Relaxed surfaces of Ba3Nb2P4O18 (P-1)

Miller indices refer to the conventional cell with roughly a = 4.9 Å, b = 9.1 Å, c = 9.5 Å, alpha = 88.8°, beta = 78.6°, gamma = 78.5°. A slab's termination, or an adsorbate's site, needn't be the most stable one. Unless it was free, the lattice is the bulk crystal's, which may come from another functional.

A (001) slab (6 Ba, 4 Nb, 36 O and 8 P atoms), relaxed in r2SCAN+rVV10:
54
Lattice="4.8838 0 0 1.6697 8.7687 0 0 0 33.3202" pbc="T T F"
O 6.168 8.382 7.966
O 3.179 4.656 8.23
Ba 3.802 2.009 8.491
O 5.117 6.458 9.216
P 6.03 7.717 9.307
O 1.499 2.235 9.696
Nb 3.534 5.438 9.752
O 2.53 7.164 9.807
O 4.557 3.754 10.346
O 5.545 8.706 10.375
P 1.11 3.304 10.722
O 1.989 4.558 10.695
O 4.117 6.109 11.82
O 1.1 2.685 12.117
Ba 3.331 8.722 12.059
O 3.164 4.266 13.208
P 4.021 5.55 13.235
O 5.434 5.083 13.725
O 4.446 0.03 13.795
O 2.602 1.647 14.132
Nb 1.645 3.434 14.127
O 3.516 6.602 14.202
P 3.969 1.149 14.704
O 4.935 2.376 14.702
O 2.094 3.929 15.746
Ba 6.019 6.778 15.835
O 3.824 0.721 16.151
O 3.246 7.955 17.169
Ba 1.051 1.897 17.486
O 4.977 4.747 17.574
O 2.136 6.299 18.618
P 3.102 7.527 18.616
O 3.555 2.073 19.118
Nb 5.426 5.241 19.194
O 4.469 7.028 19.188
O 2.625 8.646 19.525
O 1.637 3.592 19.595
P 3.049 3.125 20.086
O 3.907 4.409 20.112
O 5.971 5.99 21.203
Ba 5.41 8.722 21.261
O 2.953 2.566 21.501
O 5.081 4.118 22.625
P 1.076 5.372 22.598
O 3.196 8.738 22.945
O 2.514 4.921 22.974
O 4.541 1.511 23.514
Nb 3.536 3.238 23.569
O 5.571 6.441 23.625
P 1.04 0.958 24.013
O 1.954 2.217 24.104
Ba 3.268 6.666 24.83
O 3.891 4.019 25.09
O 0.903 0.294 25.354

A (01-1) slab (6 Ba, 4 Nb, 36 O and 8 P atoms), relaxed in r2SCAN+rVV10:
54
Lattice="4.8838 0 0 1.4138 12.8028 0 0 0 28.7637" pbc="T T F"
O 3.167 6.525 8.325
O 3.844 4.024 8.406
O 3.717 9.61 8.822
Ba 5.535 7.644 8.931
P 3.11 5.229 9.103
O 1.602 4.844 9.217
O 0.804 1.911 9.284
Nb 5.141 3.454 9.832
P 3.611 10.149 10.222
O 3.875 5.322 10.435
O 3.973 11.592 10.481
O 2.134 9.947 10.759
O 3.702 2.609 11.007
O 4.485 9.168 11.11
Ba 1.499 12.792 11.28
O 1.361 3.521 11.53
O 1.508 7.25 11.493
P 2.61 2.764 12.116
Nb 1.22 8.846 12.2
O 2.207 1.354 12.517
O 5.666 10.824 13.052
O 3.073 3.606 13.291
O 2.772 8.936 13.396
Ba 5.413 5.279 13.51
O 5.046 8.039 13.721
O 4.842 0.149 14.238
P 3.627 8.088 14.362
P 5.754 11.533 14.401
O 3.125 6.669 14.526
O 4.335 11.583 15.043
Ba 2.554 1.539 15.254
O 1.725 10.685 15.368
O 4.894 3.213 15.473
O 3.715 8.797 15.711
O 0.877 5.465 16.247
P 0.474 4.054 16.647
Nb 3.277 10.775 16.564
O 1.722 3.298 17.234
O 2.989 12.371 17.27
Ba 2.999 6.829 17.483
O 4.896 10.453 17.654
O 4.265 4.21 17.757
O 2.364 9.674 18.005
O 4.092 1.496 18.328
O 5.408 8.029 18.282
P 5.77 9.472 18.542
Nb 2.827 3.365 18.932
O 1.482 1.975 19.546
O 2.279 4.908 19.48
P 4.857 1.589 19.66
Ba 3.846 11.977 19.833
O 5.664 10.011 19.942
O 4.8 0.294 20.439
O 4.123 2.794 20.357

A (012) slab (9 Ba, 6 Nb, 54 O and 12 P atoms), relaxed in r2SCAN+rVV10:
81
Lattice="4.8838 0 0 1.5391 19.9052 0 0 0 29.2443" pbc="T T F"
O 4.169 18.787 8.29
O 1.108 0.815 8.915
O 1.239 3.543 9.326
O 2.559 5.705 9.318
O 3.05 13.929 9.377
Ba 3.613 16.53 9.445
P 3.776 19.749 9.37
O 3.431 0.778 9.794
O 1.553 10.112 9.761
Nb 4.888 2.127 9.903
P 2.25 4.461 10.092
O 3.538 3.559 10.265
O 4.644 11.785 10.466
O 3.36 18.994 10.647
Ba 1.624 7.653 10.749
O 6.081 16.771 10.665
P 1.038 10.985 10.856
Nb 3.504 13.296 10.942
O 5.078 14.576 11.069
O 2.024 12.108 11.3
O 0.51 1.843 11.525
O 1.736 4.766 11.503
P 6.025 15.621 11.705
O 2.554 14.996 11.842
O 4.238 7.072 12.133
O 5.612 10.114 12.09
Ba 5.765 19.058 12.148
Ba 4.224 4.198 12.942
O 4.01 13.136 13.126
O 5.58 16.136 13.058
O 2.382 8.17 13.341
O 3.302 1.521 13.458
P 3.788 7.507 13.525
O 2.938 10.944 13.656
O 3.39 18.273 13.747
Nb 1.415 9.804 14.095
O 4.715 8.577 14.168
P 3.82 12.088 14.21
O 3.719 6.365 14.513
O 5.197 11.422 14.544
Ba 3.339 15.479 14.622
O 1.421 4.687 14.731
O 6.365 19.535 14.7
P 2.859 18.87 15.034
Nb 3.725 1.248 15.15
O 0.424 2.475 15.076
O 3.289 12.684 15.497
O 2.202 0.108 15.589
P 1.351 3.545 15.719
O 1.838 9.531 15.786
O 2.758 2.882 15.903
O 2.669 17.821 16.119
O 5.982 14.821 16.186
Ba 0.916 6.854 16.302
O 0.902 3.98 17.111
Ba 5.798 11.899 17.097
O 4.411 0.938 17.154
O 4.125 15.962 17.403
P 5.538 15.336 17.539
O 3.404 6.286 17.741
O 4.63 9.209 17.719
O 4.654 18.85 17.944
O 1.601 16.381 18.175
Nb 3.175 17.661 18.302
P 4.102 0.067 18.388
Ba 3.516 3.398 18.495
O 3.319 11.963 18.598
O 5.481 14.186 18.579
O 2.035 19.173 18.778
O 1.601 7.493 18.98
P 2.889 6.591 19.152
Nb 5.136 8.925 19.341
O 3.586 0.94 19.483
O 1.709 10.274 19.451
Ba 3.066 14.427 19.799
O 2.581 5.347 19.927
O 3.9 7.509 19.919
P 2.903 11.208 19.874
O 3.629 17.028 19.867
O 4.032 10.237 20.329
O 2.51 12.17 20.954

A (010) slab (12 Ba, 8 Nb, 72 O and 16 P atoms), relaxed in r2SCAN+rVV10:
108
Lattice="9.5293 0 0 1.8453 9.5916 0 0 0 33.3373" pbc="T T F"
O 8.869 7.852 7.858
O 7.678 2.152 8.124
Ba 10.777 9.587 8.207
O 6.542 8.474 8.847
O 5.795 3.746 8.86
P 7.989 8.09 9.056
P 7.122 3.079 9.176
O 8.184 4.145 9.571
O 8.723 9.265 9.823
O 3.684 9.502 9.833
Ba 5.229 6.299 9.932
Ba 4.168 1.801 10.06
O 3.096 4.344 10.125
O 7.985 6.88 10.059
O 6.84 2.243 10.5
O 10.412 5.563 10.548
O 9.243 0.848 10.708
P 1.143 0.446 11.073
P 2.225 5.117 11.086
Nb 8.387 5.266 11.187
O 3.045 6.396 11.495
Nb 7.201 0.594 11.566
O 1.94 1.683 11.596
O 6.707 5.174 11.742
O 5.566 0.45 12.186
O 8.914 3.643 12.198
O 9.786 8.512 12.254
O 2.961 9.056 12.258
O 1.98 4.361 12.42
O 5.269 7.532 12.622
O 4.225 2.81 12.694
O 8.895 6.309 12.894
Nb 3.598 7.416 13.143
O 7.903 1.588 13.157
Nb 2.561 2.698 13.251
P 9.666 7.535 13.448
P 8.69 2.894 13.52
O 1.548 7.134 13.881
O 0.526 2.487 14.077
O 3.934 5.767 14.235
O 2.875 1.025 14.287
O 7.856 3.632 14.542
O 8.9 8.117 14.619
Ba 6.813 6.176 14.679
Ba 5.755 1.605 14.823
O 3.741 8.403 14.901
O 2.809 3.65 15.005
P 2.717 0.016 15.464
P 3.676 4.866 15.486
O 5.968 9.173 15.84
O 5.039 4.358 15.928
O 1.93 0.593 16.626
O 2.895 5.57 16.572
Ba 11.053 7.974 16.569
O 7.948 0.913 16.711
Ba 0.67 3.123 16.769
O 8.829 5.527 16.765
O 6.685 6.739 17.409
O 5.756 1.924 17.498
P 7.161 1.49 17.874
P 8.048 6.232 17.851
O 8.915 7.447 18.332
O 7.982 2.694 18.436
Ba 5.969 9.492 18.514
O 2.824 2.98 18.718
Ba 4.911 4.921 18.658
O 3.867 7.465 18.795
O 7.003 0.48 19.05
O 7.79 5.33 19.102
O 1.668 8.61 19.26
O 10.175 3.963 19.456
P 3.034 8.203 19.817
P 2.058 3.562 19.89
Nb 9.163 8.399 20.087
Nb 8.126 3.681 20.195
O 3.821 9.509 20.18
O 2.829 4.789 20.444
O 7.499 8.287 20.643
O 6.455 3.565 20.715
O 9.744 6.736 20.918
O 8.763 2.041 21.079
O 1.937 2.585 21.083
O 2.809 7.454 21.139
O 4.312 1.055 21.151
O 5.017 5.923 21.595
O 9.784 9.414 21.742
Nb 2.677 0.911 21.772
O 8.678 4.701 21.842
Nb 3.337 5.831 22.15
P 8.735 1.06 22.264
P 9.499 5.981 22.251
O 0.635 0.657 22.629
O 1.312 5.535 22.789
O 4.884 8.854 22.837
O 8.628 6.753 23.212
O 3.739 4.217 23.278
Ba 7.556 9.296 23.277
Ba 6.495 4.798 23.405
O 8.04 1.595 23.504
O 3.001 1.832 23.514
O 3.539 6.952 23.766
P 4.602 8.018 24.161
P 3.734 3.007 24.282
O 5.182 2.623 24.49
O 5.929 7.351 24.477
Ba 0.947 1.51 25.13
O 4.045 8.945 25.213
O 2.854 3.245 25.48
